Relaxed surfaces of Dy2O3 (P-3m1)

Miller indices refer to the conventional cell with roughly a = 3.7 Å, c = 5.8 Å. A slab's termination, or an adsorbate's site, needn't be the most stable one. Unless it was free, the lattice is the bulk crystal's, which may come from another functional.

A (0001) slab (4 Dy and 6 O atoms), relaxed in r2SCAN:
10
Lattice="3.6561 0 0 -1.8281 3.1663 0 0 0 25.2604" pbc="T T F"
O 0 2.111 7.637
Dy 1.828 1.055 8.276
O 0 0 9.734
Dy 0 2.111 11.174
O 1.828 1.055 11.784
O 0 2.111 13.476
Dy 1.828 1.055 14.086
O 0 0 15.526
Dy 0 2.111 16.985
O 1.828 1.055 17.623

A (0001) slab with OH added as an adsorbate (12 Dy, 1 H and 19 O atoms, net moment 1 μB), relaxed in r2SCAN with the first 15 atoms held:
32
Lattice="0 6.3326 0 -5.4842 3.1663 0 0 0 25.2604" pbc="T T F"
O -3.656 2.111 6.387
O 0 2.111 6.387
O -1.828 5.277 6.387
Dy -1.828 1.055 7.026
Dy -3.656 4.222 7.026
Dy 0 4.222 7.026
O 0 0 8.484
O -1.828 3.166 8.484
O -3.656 6.333 8.484
Dy -3.656 2.111 9.924
Dy 0 2.111 9.924
Dy -1.828 5.277 9.924
O -1.828 1.055 10.534
O -3.656 4.222 10.534
O 0 4.222 10.534
O -3.643 2.166 12.228
O -1.85 5.243 12.248
O -5.467 5.248 12.28
Dy -1.864 7.353 12.848
Dy -3.644 4.229 12.902
Dy -5.443 7.4 12.851
O -1.465 2.932 14.225
O -3.712 6.645 14.308
O -0.23 6.193 14.363
O -3.265 4.1 15.16
Dy -5.431 5.16 15.829
Dy -1.601 5.357 15.844
Dy -3.702 8.336 15.89
O -1.855 1.08 16.534
O -0.021 4.042 16.561
O -4.605 3.634 17.3
H -5.093 3.42 18.099

A (0001) slab with OH added as an adsorbate (12 Dy, 1 H and 19 O atoms, net moment 1 μB), relaxed in r2SCAN with the first 15 atoms held:
32
Lattice="0 6.3326 0 -5.4842 3.1663 0 0 0 25.2604" pbc="T T F"
O -3.656 2.111 6.387
O 0 2.111 6.387
O -1.828 5.277 6.387
Dy -1.828 1.055 7.026
Dy -3.656 4.222 7.026
Dy 0 4.222 7.026
O 0 0 8.484
O -1.828 3.166 8.484
O -3.656 6.333 8.484
Dy -3.656 2.111 9.924
Dy 0 2.111 9.924
Dy -1.828 5.277 9.924
O -1.828 1.055 10.534
O -3.656 4.222 10.534
O 0 4.222 10.534
O -3.654 2.116 12.234
O -0.002 2.115 12.227
O -1.829 5.27 12.224
Dy -3.656 4.231 12.835
Dy -5.482 7.393 12.849
Dy -1.823 7.373 12.833
O -0.001 0.022 14.268
O -1.827 3.137 14.298
O -3.68 6.356 14.272
Dy -3.566 2.131 15.669
Dy -5.481 5.212 15.695
Dy -1.832 5.265 15.888
O -3.694 4.192 16.345
O -5.38 7.357 16.325
O -1.815 1.066 16.386
O -1.286 4.598 17.985
H -0.577 5.014 18.49

A (0001) slab (12 Dy and 18 O atoms), relaxed in r2SCAN with the first 15 atoms held:
30
Lattice="0 6.3326 0 -5.4842 3.1663 0 0 0 25.2604" pbc="T T F"
O -3.656 2.111 6.387
O 0 2.111 6.387
O -1.828 5.277 6.387
Dy -1.828 1.055 7.026
Dy -3.656 4.222 7.026
Dy 0 4.222 7.026
O 0 0 8.484
O -1.828 3.166 8.484
O -3.656 6.333 8.484
Dy -3.656 2.111 9.924
Dy 0 2.111 9.924
Dy -1.828 5.277 9.924
O -1.828 1.055 10.534
O -3.656 4.222 10.534
O 0 4.222 10.534
O -3.656 2.111 12.227
O 0.001 2.111 12.227
O -1.829 5.277 12.227
Dy -1.828 1.055 12.838
Dy -3.656 4.222 12.836
Dy 0 4.222 12.838
O -1.825 3.164 14.279
O -3.656 6.336 14.279
O -0.003 6.33 14.279
Dy -0.001 2.111 15.738
Dy -1.826 5.277 15.738
Dy -3.656 8.441 15.738
O -1.828 1.055 16.378
O -3.656 4.221 16.372
O 0 4.221 16.378

A (0001) slab (8 Dy and 12 O atoms), relaxed in r2SCAN with the first 6 atoms held:
20
Lattice="3.6561 0 0 -1.8281 3.1663 0 0 0 36.8758" pbc="T T F"
O 0 0 15.534
Dy 0 2.111 16.981
O 1.828 1.055 17.59
O 0 2.111 19.285
Dy 1.828 1.055 19.895
O 0 0 21.342
O 0 2.111 7.641
Dy 1.828 1.055 8.279
O 0 0 9.737
Dy 0 2.111 11.177
O 1.828 1.055 11.787
O 0 2.111 13.48
Dy 1.828 1.055 14.089
Dy 0 2.111 22.787
O 1.828 1.055 23.396
O 0 2.111 25.089
Dy 1.828 1.055 25.699
O 0 0 27.138
Dy 0 2.111 28.596
O 1.828 1.055 29.234

A (0001) slab with H2O added as an adsorbate (12 Dy, 2 H and 19 O atoms), relaxed in r2SCAN with the first 9 atoms held:
33
Lattice="0 6.3326 0 -5.4842 3.1663 0 0 0 25.2604" pbc="T T F"
O -0.005 2.108 6.384
O -1.834 5.276 6.387
O -3.661 8.442 6.382
Dy -3.659 4.219 7.022
Dy -0.002 4.219 7.022
Dy -1.831 7.387 7.022
O -1.834 3.165 8.478
O -3.665 6.334 8.479
O -0.004 6.331 8.48
Dy -3.656 2.111 9.926
Dy 0 2.111 9.925
Dy -1.827 5.279 9.912
O -1.828 1.058 10.529
O -3.656 4.222 10.531
O 0 4.221 10.533
O -3.648 2.11 12.237
O -0.002 2.106 12.237
O -1.827 5.288 12.206
Dy -3.639 4.229 12.836
Dy -0.012 4.229 12.838
Dy -1.826 7.379 12.838
O -1.813 3.217 14.276
O -3.673 6.32 14.281
O -5.461 9.471 14.283
Dy -3.657 2.12 15.683
Dy -5.462 5.28 15.685
Dy -1.829 5.289 15.852
O -1.82 1.108 16.313
O -3.683 4.2 16.398
O -5.423 7.357 16.432
H -0.821 4.518 18.088
O -1.611 5.063 18.278
H -2.319 4.458 18.525

A (0001) slab with H2O added as an adsorbate (12 Dy, 2 H and 19 O atoms), relaxed in r2SCAN with the first 9 atoms held:
33
Lattice="0 6.3326 0 -5.4842 3.1663 0 0 0 25.2604" pbc="T T F"
O -0.005 2.108 6.384
O -1.834 5.276 6.387
O -3.661 8.442 6.382
Dy -3.659 4.219 7.022
Dy -0.002 4.219 7.022
Dy -1.831 7.387 7.022
O -1.834 3.165 8.478
O -3.665 6.334 8.479
O -0.004 6.331 8.48
Dy -0.009 2.11 9.925
Dy -1.833 5.274 9.912
Dy -3.664 8.442 9.925
O -3.663 4.223 10.528
O -0.005 4.22 10.537
O -1.837 7.383 10.527
O -3.647 2.117 12.232
O -0.02 2.095 12.232
O -1.843 5.283 12.212
Dy -3.653 4.231 12.827
Dy -0.015 4.226 12.849
Dy -1.839 7.364 12.83
O -1.797 3.193 14.303
O -3.78 6.373 14.262
O -5.434 9.463 14.277
Dy -3.601 2.136 15.627
Dy -5.476 5.195 15.623
Dy -1.877 5.269 16.033
O -1.833 1.101 16.267
O -3.726 4.177 16.343
O -5.288 7.266 16.546
H -0.223 4.286 17.454
O -1.425 5.017 18.108
H -1.988 4.803 18.851

A (0001) slab with H2O added as an adsorbate (12 Dy, 2 H and 19 O atoms), relaxed in r2SCAN with the first 9 atoms held:
33
Lattice="0 6.3326 0 -5.4842 3.1663 0 0 0 25.2604" pbc="T T F"
O -0.005 2.108 6.384
O -1.834 5.276 6.387
O -3.661 8.442 6.382
Dy -3.659 4.219 7.022
Dy -0.002 4.219 7.022
Dy -1.831 7.387 7.022
O -1.834 3.165 8.478
O -3.665 6.334 8.479
O -0.004 6.331 8.48
Dy -0.005 2.109 9.924
Dy -1.833 5.277 9.912
Dy -3.662 8.442 9.924
O -3.66 4.219 10.53
O -0.006 4.219 10.531
O -1.833 7.389 10.529
O -0.008 2.104 12.235
O -1.834 5.285 12.204
O -3.659 8.437 12.236
Dy -3.647 4.224 12.834
Dy -0.021 4.225 12.835
Dy -1.834 7.378 12.835
O -1.831 3.207 14.267
O -3.677 6.309 14.281
O -5.476 9.473 14.28
Dy -5.478 5.274 15.684
Dy -3.676 8.442 15.685
Dy -1.839 5.29 15.835
O -1.835 1.104 16.315
O -3.701 4.188 16.406
O -5.448 7.352 16.414
H -1.005 4.427 18.167
H -2.56 4.404 18.268
O -1.791 4.993 18.258

A (0001) slab with NH3 added as an adsorbate (12 Dy, 3 H, 1 N and 18 O atoms), relaxed in r2SCAN with the first 9 atoms held:
34
Lattice="0 6.3326 0 -5.4842 3.1663 0 0 0 25.2604" pbc="T T F"
O -0.005 2.108 6.384
O -1.834 5.276 6.387
O -3.661 8.442 6.382
Dy -3.659 4.219 7.022
Dy -0.002 4.219 7.022
Dy -1.831 7.387 7.022
O -1.834 3.165 8.478
O -3.665 6.334 8.479
O -0.004 6.331 8.48
Dy -0.005 2.11 9.911
Dy -1.833 5.276 9.924
Dy -3.662 8.442 9.924
O -3.66 4.22 10.53
O -0.006 4.221 10.531
O -1.834 7.386 10.53
O -0.005 2.109 12.204
O -1.834 5.275 12.237
O -3.662 8.442 12.237
Dy -1.82 1.061 12.834
Dy -3.675 4.227 12.834
Dy -0.006 4.204 12.834
O -0.007 0.003 14.275
O -1.826 3.159 14.276
O -3.666 6.328 14.275
Dy -1.833 5.276 15.669
Dy -3.661 8.44 15.669
Dy -0.006 2.109 15.872
O -3.61 4.189 16.387
O -0.005 4.278 16.389
O -1.884 7.356 16.39
N -5.479 5.27 18.372
H -0.82 1.626 18.71
H -4.648 4.787 18.685
H -5.471 6.224 18.709

A (0001) slab (12 Dy and 18 O atoms), relaxed in r2SCAN with the first 9 atoms held:
30
Lattice="0 6.3326 0 -5.4842 3.1663 0 0 0 25.2604" pbc="T T F"
O -0.005 2.108 6.384
O -1.834 5.276 6.387
O -3.661 8.442 6.382
Dy -3.659 4.219 7.022
Dy -0.002 4.219 7.022
Dy -1.831 7.387 7.022
O -1.834 3.165 8.478
O -3.665 6.334 8.479
O -0.004 6.331 8.48
Dy -0.005 2.11 9.92
Dy -1.833 5.276 9.92
Dy -3.662 8.442 9.92
O -3.66 4.22 10.53
O -0.006 4.221 10.531
O -1.834 7.386 10.53
O -0.006 2.109 12.224
O -1.834 5.276 12.226
O -3.662 8.442 12.226
Dy -3.663 4.22 12.833
Dy -0.006 4.219 12.834
Dy -1.833 7.387 12.833
O -1.833 3.165 14.275
O -3.663 6.332 14.275
O -0.006 6.333 14.275
Dy -0.006 2.11 15.734
Dy -1.834 5.276 15.732
Dy -3.662 8.442 15.732
O -3.662 4.221 16.372
O -0.005 4.219 16.372
O -1.833 7.387 16.372
